Relaxed structures: I41/a AgTcO4(001) on Pbca HfO2(010)

1 cell of AgTcO4(001) on 1 of HfO2(010), with [010] along [100]; the film is strained by −0.2% and −3.6% in the plane and +2.5% along its normal. The learned potential PET-MAD placed the film on the substrate, for up to three pairs of terminations. DFT then relaxed up to 6 Å on each side of the interface, with the rest of the substrate held and the rest of the film rigid, and the same atoms of each slab alone.

The interface (8 Ag, 16 Hf, 64 O and 8 Tc atoms), relaxed in r2SCAN+rVV10:
96
Lattice="5.037 0 0 0 5.2138 0 0 0 56" pbc="T T F"
O 2.057 3.417 6.544
O 4.573 4.408 6.546
Hf 3.691 2.945 7.552
Hf 1.172 4.876 7.551
O 2.486 1.197 8.359
O 5.004 1.41 8.36
O 0.038 3.901 8.973
O 2.557 3.921 8.972
Hf 3.79 0.232 9.807
Hf 1.271 2.375 9.807
O 0.634 0.657 10.75
O 3.152 1.951 10.751
O 0.655 3.249 11.566
O 3.173 4.573 11.566
Hf 3.807 2.79 12.507
Hf 1.288 5.031 12.507
O 5.025 1.242 13.421
O 2.506 1.365 13.421
O 2.531 3.849 13.889
O 0.012 3.972 13.889
Hf 3.749 0.183 14.803
Hf 1.23 2.424 14.803
O 1.856 0.645 15.737
O 4.375 1.962 15.737
O 1.856 3.252 16.557
O 4.375 4.569 16.557
Hf 3.749 2.79 17.49
Hf 1.23 5.031 17.49
O 2.531 1.242 18.404
O 0.012 1.365 18.404
O 5.025 3.849 18.873
O 2.506 3.972 18.873
Hf 3.807 0.183 19.787
Hf 1.288 2.424 19.787
O 0.665 0.636 20.712
O 3.175 1.958 20.735
O 0.653 3.249 21.541
O 3.178 4.559 21.539
Hf 3.798 2.805 22.49
Hf 1.285 5.007 22.467
O 0.01 1.256 23.339
O 2.524 1.328 23.387
O 2.51 3.823 23.882
O 0.001 4.009 23.873
Hf 3.74 0.241 24.768
Hf 1.2 2.336 24.759
O 4.413 2.015 25.598
O 1.874 0.628 25.741
O 1.925 3.271 26.591
O 4.607 4.912 26.619
Tc 1.131 4.597 27.419
Ag 3.817 2.107 27.729
O 2.276 0.339 28.277
O 0.345 3.797 28.745
O 0.107 1.251 29.566
O 2.632 2.755 29.646
Tc 1.356 1.975 30.526
Ag 3.888 4.597 30.522
O 2.068 0.687 31.43
O 0.626 3.142 31.562
O 4.575 0.665 32.561
O 3.142 3.16 32.568
Tc 3.858 1.91 33.52
Ag 1.339 4.517 33.493
O 2.626 1.192 34.486
O 0.053 2.628 34.487
O 0.054 0.023 35.472
O 2.626 3.799 35.475
Tc 3.859 4.519 36.439
Ag 1.341 1.911 36.469
O 3.143 0.55 37.397
O 4.577 3.275 37.398
O 0.624 0.553 38.431
O 2.057 3.272 38.425
Ag 3.858 1.91 39.357
Tc 1.34 4.517 39.384
O 2.572 0.021 40.351
O 0.107 3.799 40.35
O 0.108 1.192 41.339
O 2.573 2.63 41.335
Tc 1.341 1.912 42.303
Ag 3.859 4.518 42.333
O 2.058 0.668 43.262
O 0.625 3.157 43.261
O 4.615 0.693 44.349
O 3.102 3.127 44.351
Tc 3.858 1.909 45.31
Ag 1.336 4.514 45.332
O 2.638 1.133 46.253
O 0.036 2.69 46.254
O 0.001 0.134 47.384
O 2.674 3.687 47.388
Ag 1.338 1.907 48.27
Tc 3.858 4.517 48.345
O 3.01 0.451 49.294
O 4.707 3.371 49.295

The strained slab of I41/a AgTcO4(001) alone (8 Ag, 32 O and 8 Tc atoms), relaxed in r2SCAN+rVV10:
48
Lattice="5.037 0 0 0 5.2138 0 0 0 35.84" pbc="T T F"
O 0.398 0.364 6.559
O 2.036 3.271 6.559
Tc 1.217 4.424 7.524
Ag 3.735 1.817 7.601
O 2.416 0.024 8.478
O 0.017 3.611 8.476
O 0.005 1.043 9.572
O 2.428 2.591 9.572
Tc 1.216 1.819 10.53
Ag 3.734 4.425 10.533
O 1.964 0.601 11.495
O 0.468 3.039 11.493
O 4.452 0.573 12.568
O 3.019 3.068 12.575
Tc 3.735 1.818 13.527
Ag 1.216 4.425 13.5
O 2.503 1.101 14.494
O 4.967 2.537 14.494
O 2.503 3.707 15.483
O 4.968 5.145 15.479
Tc 3.736 4.427 16.447
Ag 1.218 1.82 16.476
O 3.02 0.458 17.404
O 4.454 3.183 17.406
O 0.501 0.461 18.439
O 1.933 3.18 18.432
Ag 3.735 1.818 19.364
Tc 1.217 4.425 19.391
O 5.021 3.708 20.358
O 2.449 5.143 20.358
O 5.022 1.1 21.347
O 2.45 2.538 21.343
Tc 1.218 1.82 22.311
Ag 3.736 4.426 22.34
O 1.935 0.576 23.27
O 0.501 3.065 23.268
O 4.492 0.601 24.356
O 2.979 3.035 24.358
Tc 3.734 1.817 25.317
Ag 1.213 4.422 25.34
O 2.515 1.041 26.261
O 4.95 2.598 26.262
O 4.915 0.042 27.391
O 2.55 3.595 27.396
Ag 1.215 1.815 28.278
Tc 3.734 4.425 28.352
O 2.887 0.359 29.302
O 4.584 3.279 29.302
